Relaxed crystal structures

Lu2NiO5 (C2/m), relaxed in r2SCAN+U:
{"group": "C2/m", "cell": {"a": 6.013, "b": 3.703, "c": 8.408, "beta": 103.39}, "sites": [["Lu", "4i", 0.2454, 0, 0.6766], ["Ni", "2a", 0, 0, 0], ["O", "2d", 0, 0.5, 0.5], ["O", "4i", 0.076, 0, 0.2515], ["O", "4i", 0.3298, 0, 0.9561]]}

Lu2NiO5 (C2/m), relaxed in r2SCAN+U:
{"group": "C2/m", "cell": {"a": 12.178, "b": 5.644, "c": 7.777, "beta": 135.25}, "sites": [["Lu", "4i", 0.3287, 0, 0.4135], ["Lu", "4i", 0.8605, 0, 0.1878], ["Ni", "4g", 0, 0.2533, 0], ["O", "8j", 0.1894, 0.2417, 0.0937], ["O", "4i", 0.0729, 0, 0.2246], ["O", "4i", 0.573, 0, 0.2185], ["O", "4h", 0, 0.253, 0.5]]}

Lu2NiO5 (Pbam), relaxed in r2SCAN+U:
{"group": "Pbam", "cell": {"a": 7.314, "b": 8.562, "c": 5.953}, "sites": [["Lu", "4g", 0.1275, 0.1613, 0], ["Lu", "4h", 0.392, 0.3346, 0.5], ["Ni", "4f", 0, 0.5, 0.2413], ["O", "4e", 0, 0, 0.2478], ["O", "4g", 0.1434, 0.4271, 0], ["O", "4h", 0.1176, 0.404, 0.5], ["O", "8i", 0.3643, 0.1824, 0.2253]]}

Lu2NiO5 (P21/c), relaxed in r2SCAN+U:
{"group": "P2_1/c", "cell": {"a": 9.133, "b": 5.465, "c": 7.014, "beta": 100.05}, "sites": [["Lu", "4e", 0.0862, 0.2754, 0.3835], ["Lu", "4e", 0.303, 0.745, 0.4605], ["Ni", "4e", 0.3667, 0.267, 0.2142], ["O", "4e", 0.347, 0.3492, 0.4598], ["O", "4e", 0.4561, 0.5952, 0.2056], ["O", "4e", 0.1984, 0.4595, 0.1331], ["O", "4e", 0.2418, 0.005, 0.2259], ["O", "4e", 0.0586, 0.6791, 0.3907]]}

Lu2NiO5 (C2/m), relaxed in r2SCAN+U:
{"group": "C2/m", "cell": {"a": 11.013, "b": 5.626, "c": 6.2, "beta": 95.76}, "sites": [["Lu", "4i", 0.0485, 0, 0.2588], ["Lu", "4i", 0.6562, 0, 0.5382], ["Ni", "4e", 0.25, 0.25, 0], ["O", "8j", 0.205, 0.2466, 0.2861], ["O", "4i", 0.1344, 0, 0.9369], ["O", "4i", 0.6428, 0, 0.9136], ["O", "4h", 0, 0.2478, 0.5]]}

Lu2NiO5 (Immm), relaxed in r2SCAN+U:
{"group": "Immm", "cell": {"a": 3.736, "b": 5.922, "c": 9.77}, "sites": [["Lu", "4i", 0, 0, 0.2262], ["Ni", "2b", 0, 0.5, 0.5], ["O", "2a", 0, 0, 0], ["O", "8l", 0, 0.2958, 0.3526]]}

Lu2NiO5 (C2/c), relaxed in r2SCAN+U:
{"group": "C2/c", "cell": {"a": 9.921, "b": 8.541, "c": 5.172, "beta": 126.65}, "sites": [["Lu", "8f", 0.3531, 0.8537, 0.3625], ["Ni", "4e", 0, 0.9322, 0.25], ["O", "8f", 0.1056, 0.7692, 0.2036], ["O", "8f", 0.1461, 0.9313, 0.714], ["O", "4e", 0, 0.4791, 0.25]]}

Lu2NiO5 (C2/m), relaxed in r2SCAN+U:
{"group": "C2/m", "cell": {"a": 6.727, "b": 3.525, "c": 16.153, "beta": 94.33}, "sites": [["Ni", "4i", 0.3487, 0, 0.06], ["O", "4i", 0.6711, 0, 0.0644], ["O", "4i", 0.3765, 0, 0.1825], ["Lu", "4i", 0.6983, 0, 0.209], ["O", "4i", 0.1088, 0, 0.2945], ["O", "4i", 0.913, 0, 0.3289], ["Lu", "4i", 0.3252, 0, 0.4142], ["O", "4i", 0.6478, 0, 0.4453]]}

Lu2NiO5 (P-1), relaxed in r2SCAN+U:
{"group": "P-1", "cell": {"a": 3.518, "b": 3.623, "c": 17.19, "alpha": 92.86, "beta": 90.89, "gamma": 117.75}, "sites": [["Lu", "2i", 0.1472, 0.3002, 0.4151], ["Lu", "2i", 0.254, 0.5337, 0.9016], ["Ni", "2i", 0.4504, 0.8817, 0.2421], ["O", "2i", 0.1122, 0.2103, 0.0192], ["O", "2i", 0.1757, 0.3411, 0.5468], ["O", "2i", 0.2085, 0.4927, 0.7696], ["O", "2i", 0.425, 0.8322, 0.1281], ["O", "2i", 0.4712, 0.943, 0.3476]]}

Lu2NiO5 (Pnma), relaxed in r2SCAN+U:
{"group": "Pnma", "cell": {"a": 7.158, "b": 3.588, "c": 14.561}, "sites": [["Lu", "4c", 0.1318, 0.25, 0.0767], ["Lu", "4c", 0.3476, 0.75, 0.2469], ["Ni", "4c", 0.1041, 0.25, 0.4297], ["O", "4c", 0.2505, 0.25, 0.3236], ["O", "4c", 0.34, 0.25, 0.4891], ["O", "4c", 0.3976, 0.25, 0.1509], ["O", "4c", 0.089, 0.75, 0.1685], ["O", "4c", 0.0855, 0.75, 0.4644]]}

Lu2NiO5 (C2/m), relaxed in r2SCAN+U:
{"group": "C2/m", "cell": {"a": 12.035, "b": 5.671, "c": 11.053, "beta": 94.48}, "sites": [["Lu", "2a", 0, 0, 0], ["Lu", "2d", 0, 0.5, 0.5], ["Lu", "4i", 0.6626, 0, 0.1139], ["Lu", "4i", 0.1201, 0, 0.3003], ["Lu", "4i", 0.7729, 0, 0.415], ["Ni", "8j", 0.8905, 0.2562, 0.1987], ["O", "8j", 0.0385, 0.2431, 0.1495], ["O", "8j", 0.7476, 0.2431, 0.2483], ["O", "8j", 0.6352, 0.2493, 0.4553], ["O", "4i", 0.8466, 0, 0.0891], ["O", "4i", 0.3537, 0, 0.0888], ["O", "4i", 0.929, 0, 0.3054], ["O", "4i", 0.4291, 0, 0.3042]]}

Lu2NiO5 (Cmcm), relaxed in r2SCAN+U:
{"group": "Cmcm", "cell": {"a": 13.927, "b": 5.53, "c": 5.151}, "sites": [["Lu", "8g", 0.1739, 0.2323, 0.25], ["Ni", "4a", 0, 0, 0], ["O", "4c", 0, 0.2528, 0.25], ["O", "8g", 0.0876, 0.8792, 0.25], ["O", "8e", 0.2636, 0, 0]]}

NiO (Cmcm), relaxed in r2SCAN+U:
{"group": "Cmcm", "cell": {"a": 3.119, "b": 6.581, "c": 4.145}, "sites": [["Ni", "4c", 0, 0.1525, 0.25], ["O", "4c", 0, 0.8491, 0.25]]}

Lu2NiO5 (P42/mbc), relaxed in r2SCAN+U:
{"group": "P4_2/mbc", "cell": {"a": 8.131, "c": 5.829}, "sites": [["Lu", "8h", 0.1383, 0.153, 0], ["Ni", "4d", 0, 0.5, 0.25], ["O", "4b", 0, 0, 0.25], ["O", "8g", 0.3399, 0.8399, 0.25], ["O", "8h", 0.0967, 0.6165, 0]]}

Lu2NiO5 (P212121), relaxed in r2SCAN+U:
{"group": "P2_12_12_1", "cell": {"a": 5.326, "b": 5.461, "c": 26.453}, "sites": [["Lu", "4a", 0.106, 0.2375, 0.4366], ["Lu", "4a", 0.1059, 0.2451, 0.6436], ["Lu", "4a", 0.1407, 0.7446, 0.3561], ["Lu", "4a", 0.1421, 0.7379, 0.5634], ["Ni", "4a", 0.0014, 0.9987, 0.2508], ["Ni", "4a", 0.0105, 0.7511, 0.747], ["O", "4a", 0.0257, 0.4041, 0.0101], ["O", "4a", 0.1253, 0.4998, 0.1129], ["O", "4a", 0.1258, -0.0001, 0.1034], ["O", "4a", 0.1265, 0.4998, 0.9015], ["O", "4a", 0.1262, 1.0005, 0.9012], ["O", "4a", 0.1335, 0.5038, 0.7921], ["O", "4a", 0.1341, 0.2453, 0.2108], ["O", "4a", 0.134, -0.0016, 0.7924], ["O", "4a", 0.1611, 0.7513, 0.2144], ["O", "4a", 0.2267, 0.5961, 0.0102]]}
